Relaxed point defects in GaAl7O12 (R-3)

Each is one defect in a periodic cell, named by the atoms that it adds and removes. Nearby atoms may have rearranged, and its site needn't be the most stable one. Unless it was free, the lattice is the bulk crystal's, which may come from another functional.

One interstitial Zn atom (Al28Ga4O48Zn, charge +2), loosely relaxed in r2SCAN:
81
Lattice="-4.7878 -8.2928 0 -9.5756 0 0 0 -5.5285 -8.7039" pbc="T T T"
Al -11.937 -12.442 -8.464
Al -7.195 -12.414 -8.465
Al -9.59 -8.322 -8.465
O -4.024 -9.736 -7.671
O -6.417 -8.229 -7.669
O -3.916 -6.915 -7.669
O -13.601 -12.265 -7.635
O -8.836 -12.332 -7.648
O -11.046 -11.062 -7.648
O -6.233 -11.044 -7.581
O -8.839 -9.782 -7.649
O -11.257 -8.173 -7.582
O -8.606 -6.968 -7.635
O -6.443 -5.666 -7.582
O -1.728 -5.649 -7.636
Al -11.916 -9.715 -6.798
Al -7.239 -9.703 -6.797
Ga -9.575 -5.531 -6.831
Al -4.779 -5.467 -6.797
Zn -4.787 -8.297 -6.529
Al -4.793 -11.124 -6.259
Al -7.231 -6.876 -6.26
Al -2.335 -6.886 -6.261
Ga -9.574 -11.06 -6.225
O -12.704 -10.924 -5.475
O -7.891 -8.418 -5.475
O -3.339 -5.545 -5.476
O -7.844 -10.941 -5.421
O -5.656 -9.675 -5.387
O -10.542 -9.622 -5.422
O -3.156 -8.359 -5.388
O -5.547 -6.854 -5.387
O -10.309 -6.809 -5.409
O -8.101 -5.529 -5.409
O -5.547 -4.325 -5.421
O -0.736 -4.258 -5.408
Al -9.558 -8.269 -4.593
Al -2.377 -4.176 -4.592
Al -7.212 -4.148 -4.592
Al -4.785 -8.291 -4.241
Al -11.973 -9.657 -4.105
Al -7.161 -9.682 -4.105
Al -9.574 -5.531 -4.103
Al -4.799 -5.543 -4.105
O -8.815 -9.496 -3.323
O -11.045 -8.287 -3.257
O -8.842 -7.016 -3.268
O -11.226 -5.419 -3.267
O -6.45 -5.425 -3.258
O -8.653 -4.154 -3.268
O -3.812 -4.205 -3.321
O -6.519 -2.889 -3.323
O -1.65 -2.876 -3.259
O -13.604 -9.591 -3.218
O -6.29 -8.301 -3.219
O -4.04 -6.986 -3.219
Ga -4.786 -2.766 -2.647
Al -11.943 -6.896 -2.408
Al -7.207 -6.899 -2.408
Al -9.572 -2.795 -2.409
Al -9.575 -8.265 -1.944
Al -7.205 -4.165 -1.945
Al -2.365 -4.162 -1.944
Ga -4.786 -8.295 -1.706
O -7.922 -8.185 -1.094
O -10.495 -6.908 -1.085
O -7.921 -5.642 -1.085
O -3.122 -5.635 -1.094
O -5.533 -4.073 -1.133
O -10.305 -4.046 -1.084
O -8.102 -2.774 -1.095
O -3.282 -2.758 -1.135
O -5.544 -1.469 -1.134
O -12.629 -8.172 -1.03
O -5.76 -6.856 -1.031
O -0.757 -1.566 -1.031
Al -9.574 -5.531 -0.251
Al -4.773 -5.517 -0.247
Al -7.176 -1.403 -0.248
Al -2.41 -1.379 -0.248
Al -4.786 -2.766 -0.112

One interstitial Zn atom (Al28Ga4O48Zn), loosely relaxed in r2SCAN:
81
Lattice="-4.7878 -8.2928 0 -9.5756 0 0 0 -5.5285 -8.7039" pbc="T T T"
Al -11.864 -12.453 -8.469
Al -7.219 -12.343 -8.466
Al -9.637 -8.371 -8.469
Al -4.787 -8.291 -8.476
O -13.606 -12.329 -7.641
O -8.845 -12.344 -7.632
O -11.056 -11.043 -7.634
O -8.822 -9.777 -7.635
O -4.071 -9.789 -7.617
O -6.444 -8.159 -7.616
O -8.664 -6.925 -7.642
O -3.845 -6.922 -7.616
O -1.666 -5.617 -7.64
O -6.267 -11.037 -7.531
O -11.244 -8.199 -7.533
O -6.424 -5.635 -7.532
Al -11.985 -9.697 -6.775
Al -7.193 -9.647 -6.775
Al -4.758 -5.529 -6.774
Ga -9.574 -5.528 -6.548
Al -4.809 -11.037 -6.281
Al -7.152 -6.9 -6.282
Al -2.4 -6.939 -6.282
Ga -9.575 -11.056 -6.217
O -12.694 -10.983 -5.495
O -5.737 -9.654 -5.483
O -7.949 -8.392 -5.495
O -3.131 -8.436 -5.483
O -5.493 -6.789 -5.483
O -3.293 -5.502 -5.495
O -7.866 -10.938 -5.401
O -10.532 -9.636 -5.401
O -5.538 -4.304 -5.4
O -10.362 -6.807 -5.348
O -8.074 -5.569 -5.349
O -0.713 -4.21 -5.348
Al -4.786 -8.291 -4.762
Al -9.563 -8.284 -4.564
Al -2.392 -4.16 -4.563
Al -7.193 -4.141 -4.564
Al -11.968 -9.667 -4.134
Al -7.173 -9.68 -4.134
Al -4.794 -5.534 -4.133
Al -9.575 -5.529 -3.97
O -13.667 -9.677 -3.452
O -6.333 -8.206 -3.451
O -3.937 -7.001 -3.453
O -8.802 -9.51 -3.285
O -11.024 -8.308 -3.26
O -6.443 -5.394 -3.259
O -3.835 -4.207 -3.283
O -6.512 -2.867 -3.284
O -1.681 -2.884 -3.261
O -8.835 -7.021 -3.239
O -11.239 -5.42 -3.239
O -8.65 -4.143 -3.24
Ga -4.787 -2.764 -2.475
Al -11.944 -6.932 -2.394
Al -7.175 -6.877 -2.391
Al -9.607 -2.782 -2.393
Ga -4.788 -8.304 -2.296
Al -9.559 -8.268 -1.905
Al -2.381 -4.173 -1.905
Al -7.209 -4.145 -1.905
O -7.884 -8.184 -1.096
O -10.409 -6.858 -1.092
O -3.144 -5.667 -1.097
O -8.004 -5.587 -1.093
O -10.309 -4.142 -1.095
O -8.122 -2.737 -1.097
O -12.302 -8.176 -1.019
O -5.917 -6.569 -1.014
O -5.579 -3.982 -1.042
O -3.336 -2.84 -1.043
O -0.927 -1.843 -1.021
O -5.446 -1.471 -1.043
Al -7.102 -1.418 -0.251
Al -2.463 -1.433 -0.252
Zn -4.787 -8.279 -0.222
Al -9.574 -5.527 -0.223
Al -4.794 -5.438 -0.25

One interstitial Zn atom (Al28Ga4O48Zn, charge -2), relaxed in r2SCAN:
81
Lattice="-4.7878 -8.2928 0 -9.5756 0 0 0 -5.5285 -8.7039" pbc="T T T"
Zn -4.796 -13.692 -8.699
Al -11.866 -12.423 -8.471
Al -7.244 -12.355 -8.457
Al -9.607 -8.361 -8.468
Al -4.787 -8.282 -8.489
O -13.427 -11.961 -7.7
O -8.438 -7.256 -7.663
O -2.074 -5.642 -7.681
O -8.896 -12.335 -7.641
O -11.03 -10.999 -7.646
O -8.803 -9.815 -7.645
O -4.064 -9.673 -7.611
O -6.35 -8.222 -7.605
O -3.949 -6.969 -7.603
O -6.263 -11.047 -7.528
O -11.237 -8.185 -7.542
O -6.436 -5.631 -7.535
Al -11.998 -9.673 -6.79
Al -7.167 -9.649 -6.784
Al -4.774 -5.547 -6.783
Ga -9.57 -5.589 -6.578
Al -4.776 -11.059 -6.315
Al -7.164 -6.937 -6.313
Al -2.427 -6.907 -6.32
Ga -9.576 -11.055 -6.231
O -12.681 -10.95 -5.461
O -5.712 -9.676 -5.452
O -7.92 -8.429 -5.452
O -3.129 -8.415 -5.455
O -5.516 -6.802 -5.451
O -3.336 -5.511 -5.456
O -7.864 -10.952 -5.407
O -10.525 -9.628 -5.407
O -5.549 -4.304 -5.405
O -10.397 -6.826 -5.315
O -8.049 -5.604 -5.309
O -0.701 -4.19 -5.309
Al -4.787 -8.293 -4.686
Al -9.564 -8.285 -4.567
Al -7.196 -4.151 -4.575
Al -2.384 -4.164 -4.576
Al -11.974 -9.665 -4.141
Al -7.164 -9.68 -4.139
Al -4.793 -5.549 -4.133
Al -9.575 -5.528 -4.018
O -13.657 -9.656 -3.395
O -6.306 -8.238 -3.393
O -3.969 -7.017 -3.4
O -8.811 -9.521 -3.304
O -11.027 -8.314 -3.254
O -8.843 -7.021 -3.255
O -11.234 -5.417 -3.259
O -8.642 -4.155 -3.256
O -3.839 -4.194 -3.305
O -6.501 -2.874 -3.305
O -1.684 -2.884 -3.259
O -6.436 -5.399 -3.25
Ga -4.787 -2.763 -2.479
Al -11.956 -6.917 -2.401
Al -7.179 -6.895 -2.392
Al -9.594 -2.801 -2.397
Ga -4.783 -8.354 -2.119
Al -9.591 -8.265 -1.922
Al -7.195 -4.169 -1.923
Al -2.368 -4.144 -1.929
O -7.924 -8.183 -1.176
O -3.125 -5.625 -1.183
O -8.102 -2.768 -1.171
O -10.413 -6.843 -1.101
O -8.012 -5.593 -1.101
O -10.3 -4.142 -1.109
O -5.562 -3.989 -1.067
O -3.332 -2.812 -1.067
O -0.93 -1.852 -1.053
O -5.471 -1.476 -1.064
O -12.289 -8.172 -1.037
O -5.924 -6.548 -1.014
Al -4.745 -5.418 -0.25
Al -2.476 -1.388 -0.252
Al -9.575 -5.519 -0.22
Al -7.132 -1.448 -0.242

One interstitial Zn atom (Al28Ga4O48Zn, charge -1, atomic moments summing to 1 μB), loosely relaxed in r2SCAN:
81
Lattice="-4.7878 -8.2928 0 -9.5756 0 0 0 -5.5285 -8.7039" pbc="T T T"
Al -11.866 -12.435 -8.473
Al -7.235 -12.352 -8.47
Al -9.622 -8.38 -8.472
Al -4.787 -8.291 -8.482
O -13.503 -12.109 -7.67
O -8.525 -7.124 -7.666
O -1.91 -5.639 -7.666
O -8.871 -12.343 -7.638
O -11.043 -11.021 -7.639
O -8.809 -9.801 -7.64
O -4.064 -9.727 -7.614
O -6.394 -8.197 -7.614
O -3.903 -6.948 -7.613
O -6.265 -11.046 -7.534
O -11.239 -8.194 -7.536
O -6.432 -5.633 -7.535
Al -11.988 -9.681 -6.78
Al -7.177 -9.653 -6.779
Al -4.771 -5.54 -6.778
Ga -9.575 -5.533 -6.549
Al -4.786 -11.033 -6.304
Al -7.159 -6.923 -6.304
Al -2.417 -6.922 -6.304
Ga -9.575 -11.056 -6.225
O -12.687 -10.957 -5.472
O -5.722 -9.664 -5.464
O -7.93 -8.412 -5.471
O -3.131 -8.419 -5.464
O -5.508 -6.798 -5.464
O -3.32 -5.509 -5.471
O -7.864 -10.945 -5.405
O -10.528 -9.63 -5.405
O -5.545 -4.304 -5.404
O -10.378 -6.811 -5.337
O -8.065 -5.581 -5.337
O -0.708 -4.196 -5.338
Al -4.787 -8.293 -4.709
Al -9.563 -8.283 -4.569
Al -2.391 -4.161 -4.57
Al -7.194 -4.141 -4.57
Al -11.973 -9.662 -4.134
Al -7.167 -9.678 -4.134
Al -4.795 -5.54 -4.133
Al -9.574 -5.528 -3.991
O -13.661 -9.652 -3.411
O -6.314 -8.223 -3.41
O -3.96 -7.007 -3.411
O -8.807 -9.515 -3.295
O -11.023 -8.306 -3.261
O -8.838 -7.02 -3.253
O -11.236 -5.417 -3.254
O -6.444 -5.395 -3.26
O -3.837 -4.2 -3.295
O -8.648 -4.145 -3.253
O -6.505 -2.869 -3.295
O -1.68 -2.884 -3.262
Ga -4.787 -2.764 -2.476
Al -11.944 -6.921 -2.396
Al -7.183 -6.884 -2.394
Al -9.597 -2.783 -2.395
Ga -4.786 -8.301 -2.179
Al -9.578 -8.27 -1.916
Al -7.199 -4.16 -1.917
Al -2.373 -4.155 -1.917
O -7.911 -8.183 -1.142
O -10.41 -6.849 -1.101
O -8.011 -5.591 -1.1
O -3.129 -5.643 -1.143
O -10.303 -4.145 -1.102
O -5.567 -3.991 -1.056
O -8.109 -2.76 -1.141
O -3.334 -2.825 -1.057
O -5.46 -1.477 -1.056
O -12.29 -8.176 -1.033
O -5.922 -6.559 -1.028
O -0.932 -1.852 -1.033
Al -4.767 -5.44 -0.251
Al -7.118 -1.441 -0.251
Al -2.475 -1.408 -0.251
Al -9.574 -5.527 -0.221
Zn -4.787 -8.278 -0.069

One interstitial Zn atom (Al28Ga4O48Zn, charge +1, atomic moments summing to 1 μB), loosely relaxed in r2SCAN:
81
Lattice="-4.7878 -8.2928 0 -9.5756 0 0 0 -5.5285 -8.7039" pbc="T T T"
Al -11.882 -12.439 -8.467
Al -7.224 -12.364 -8.466
Al -9.617 -8.367 -8.466
Al -4.786 -8.292 -8.474
O -13.601 -12.329 -7.634
O -8.852 -12.347 -7.641
O -11.056 -11.037 -7.642
O -6.256 -11.05 -7.566
O -8.816 -9.782 -7.643
O -4.066 -9.788 -7.618
O -11.24 -8.184 -7.567
O -6.444 -8.165 -7.617
O -8.665 -6.931 -7.634
O -3.85 -6.92 -7.617
O -6.44 -5.64 -7.567
O -1.669 -5.613 -7.633
Al -11.978 -9.688 -6.783
Al -7.188 -9.659 -6.783
Al -4.77 -5.529 -6.782
Ga -9.574 -5.529 -6.52
Al -4.801 -11.037 -6.281
Al -7.156 -6.908 -6.281
Al -2.404 -6.933 -6.281
Ga -9.575 -11.056 -6.219
O -12.697 -10.973 -5.483
O -5.734 -9.661 -5.483
O -7.939 -8.397 -5.483
O -3.128 -8.43 -5.483
O -5.499 -6.79 -5.482
O -3.3 -5.509 -5.483
O -7.86 -10.941 -5.409
O -10.532 -9.63 -5.41
O -5.543 -4.308 -5.409
O -10.367 -6.81 -5.342
O -8.07 -5.573 -5.342
O -0.712 -4.204 -5.342
Al -4.787 -8.293 -4.785
Al -9.564 -8.287 -4.567
Al -2.394 -4.158 -4.567
Al -7.191 -4.14 -4.567
Al -11.963 -9.667 -4.136
Al -7.177 -9.683 -4.136
Al -4.796 -5.528 -4.136
Al -9.575 -5.528 -3.965
O -13.661 -9.656 -3.417
O -6.32 -8.219 -3.416
O -3.955 -7.002 -3.416
O -8.806 -9.508 -3.285
O -3.832 -4.204 -3.284
O -6.511 -2.871 -3.285
O -11.036 -8.307 -3.249
O -8.845 -7.022 -3.232
O -11.234 -5.41 -3.232
O -6.438 -5.403 -3.248
O -8.644 -4.149 -3.232
O -1.674 -2.872 -3.249
Ga -4.787 -2.764 -2.48
Al -11.935 -6.914 -2.405
Al -7.194 -6.879 -2.405
Al -9.595 -2.792 -2.405
Ga -4.787 -8.294 -2.311
Al -9.561 -8.279 -1.911
Al -2.388 -4.166 -1.911
Al -7.2 -4.141 -1.911
O -7.886 -8.184 -1.095
O -10.452 -6.881 -1.088
O -3.143 -5.665 -1.096
O -7.964 -5.613 -1.088
O -10.308 -4.093 -1.088
O -8.12 -2.739 -1.095
O -12.454 -8.186 -1.039
O -5.834 -6.693 -1.038
O -5.572 -4.002 -1.047
O -3.323 -2.824 -1.048
O -0.859 -1.706 -1.039
O -5.466 -1.468 -1.048
Zn -4.787 -8.287 -0.163
Al -9.575 -5.528 -0.228
Al -4.789 -5.44 -0.244
Al -7.105 -1.424 -0.245
Al -2.466 -1.427 -0.244
